Relaxed structures: Ge/ZnS0.3125Se0.625Te0.0625 on GaAs(110)

Each layer is strained to the substrate's lattice, and an alloy is one quasirandom cell.

Bulk ZnS0.3125Se0.625Te0.0625, strained in its (110) plane (ZnS0.3125Se0.625Te0.0625), relaxed in r2SCAN+rVV10:
{"group": "Pm", "cell": {"a": 7.992, "b": 7.839, "c": 11.302, "beta": 90.0}, "sites": [["S", "1a", 0.5026, 0, 0.1222], ["S", "1a", 0.9962, 0, 0.629], ["S", "1b", 0.9979, 0.5, 0.1217], ["S", "2c", 0.7487, 0.2501, 0.8745], ["Se", "1a", 0.5022, 0, 0.6291], ["Se", "1b", 0.5021, 0.5, 0.1229], ["Se", "1b", 0.5037, 0.5, 0.6293], ["Se", "1b", 0.997, 0.5, 0.6287], ["Se", "2c", 0.2501, 0.2515, 0.3768], ["Se", "2c", 0.2511, 0.2498, 0.8754], ["Se", "2c", 0.7501, 0.2515, 0.3764], ["Te", "1a", 0.9989, 0, 0.1234], ["Zn", "1a", 0.2403, 0, 0.7454], ["Zn", "1a", 0.2695, 0, 0.2494], ["Zn", "1a", 0.7317, 0, 0.2509], ["Zn", "1a", 0.7576, 0, 0.755], ["Zn", "1b", 0.2415, 0.5, 0.243], ["Zn", "1b", 0.2522, 0.5, 0.7489], ["Zn", "1b", 0.7481, 0.5, 0.7588], ["Zn", "1b", 0.7588, 0.5, 0.2446], ["Zn", "2c", 0.5012, 0.2523, 0.5012], ["Zn", "2c", 0.5084, 0.2424, 0.9981], ["Zn", "2c", 0.9914, 0.2676, 0.9916], ["Zn", "2c", 0.9987, 0.2409, 0.5047]]}

A superlattice of the two layers (64 Ge, 10 S, 20 Se, 2 Te and 32 Zn atoms), relaxed in r2SCAN:
128
Lattice="7.9917 0 0 0 11.302 0 0 0 31.6659" pbc="T T T"
Ge 2.034 4.315 0.925
Ge 5.96 4.316 0.943
Ge 5.997 9.913 0.931
Ge 3.999 0.034 1.046
Ge 7.991 5.696 1.023
Ge 2.002 9.906 0.954
Ge 3.999 5.737 1.139
Ge 0.004 11.274 1.203
Ge 0.005 1.589 3.029
Ge 3.998 1.592 2.959
Ge 1.998 3.011 2.996
Ge 6.001 3.006 3.003
Ge 0.006 7.232 2.96
Ge 3.997 7.25 3.045
Ge 2.007 8.649 3.034
Ge 5.991 8.643 3.014
Ge 0.005 0.168 5.019
Ge 4 0.157 4.962
Ge 1.999 4.385 5.015
Ge 6.001 4.385 5.016
Ge 0.004 5.802 4.965
Ge 4.001 5.79 5.006
Ge 1.996 10.052 5.023
Ge 6.004 10.05 5.011
Ge 0.004 1.569 7.013
Ge 4.002 1.567 6.971
Ge 2.002 2.978 7.014
Ge 5.999 2.979 7.012
Ge 0.004 7.221 6.97
Ge 4.002 7.22 6.992
Ge 2.004 8.633 7.01
Ge 5.998 8.636 7.01
Ge 0.005 0.153 8.998
Ge 4 0.155 8.973
Ge 2.004 4.396 9.007
Ge 5.998 4.395 9.003
Ge 0.004 5.807 8.971
Ge 4.002 5.807 8.985
Ge 2.003 10.044 9.006
Ge 5.998 10.043 9.018
Ge 0.006 1.569 10.985
Ge 3.999 1.569 10.969
Ge 2.002 2.987 11.011
Ge 5.999 2.98 11
Ge 0.007 7.214 10.972
Ge 3.998 7.215 10.977
Ge 2.003 8.627 10.998
Ge 5.997 8.623 11.021
Ge 0.005 0.164 12.976
Ge 3.999 0.172 12.971
Ge 2.003 4.414 13.014
Ge 5.996 4.422 12.984
Ge 0.001 5.832 12.986
Ge 4.002 5.835 12.984
Ge 2.004 10.058 12.986
Ge 5.996 10.062 13.016
Ge 1.999 2.833 14.897
Ge 5.997 2.853 14.859
Ge 2 8.51 14.885
Ge 4.012 1.445 15.049
Ge 7.981 1.448 15.041
Ge 5.997 8.539 14.954
Ge 0.001 7.123 15.063
Ge 4 7.117 15.06
Zn 4 5.587 16.9
Zn 7.99 5.626 16.93
Zn 4.077 11.229 16.91
Zn 7.91 11.271 16.92
Se 1.985 4.114 17.021
Se 6.008 4.119 16.992
Se 1.99 9.833 16.977
S 6.004 9.802 16.995
S 7.967 1.218 18.927
Zn 6.059 2.589 18.939
Se 4.023 6.957 18.927
Zn 2.009 8.305 18.91
Zn 5.984 8.414 18.933
Se 4.011 1.232 19.003
Zn 1.923 2.556 18.953
Se 7.967 6.96 18.998
Zn 7.917 11.048 20.743
Se 1.996 4.115 20.865
Se 5.987 4.117 20.859
Zn 3.999 5.528 20.881
Se 2.006 9.742 20.871
S 5.979 9.729 20.886
Zn 7.978 5.554 21
Zn 4.063 11.121 20.989
Te 7.977 1.248 22.834
Zn 2.15 2.668 22.831
Zn 5.842 2.692 22.829
Zn 1.917 8.283 22.835
Zn 6.05 8.38 22.84
S 4.013 1.235 22.871
Se 4.006 6.967 22.856
S 7.959 6.965 22.874
Se 1.991 4.11 24.795
Se 5.982 4.111 24.799
Zn 3.993 5.519 24.828
Zn 7.973 5.552 24.752
Se 2 9.749 24.791
S 5.979 9.74 24.784
Zn 4.057 11.13 24.763
Zn 7.917 11.064 24.933
Zn 1.921 2.59 26.729
Zn 6.054 2.615 26.738
Zn 2.004 8.316 26.747
Zn 5.973 8.42 26.724
Se 4.005 1.242 26.771
S 7.965 1.23 26.762
Se 4.015 6.964 26.778
Se 7.961 6.958 26.771
Zn 7.917 11.059 28.588
Se 1.995 4.1 28.658
Se 5.994 4.096 28.679
Zn 4.001 5.488 28.705
Se 1.996 9.748 28.701
S 5.984 9.74 28.656
Zn 7.984 5.53 28.78
Zn 4.058 11.111 28.771
Te 7.987 1.355 30.647
S 4.006 1.269 30.664
Zn 2.187 2.809 30.738
Se 4.005 7.003 30.664
S 7.979 6.969 30.662
Zn 6.074 8.464 30.673
Zn 5.809 2.815 30.762
Zn 1.913 8.394 30.757
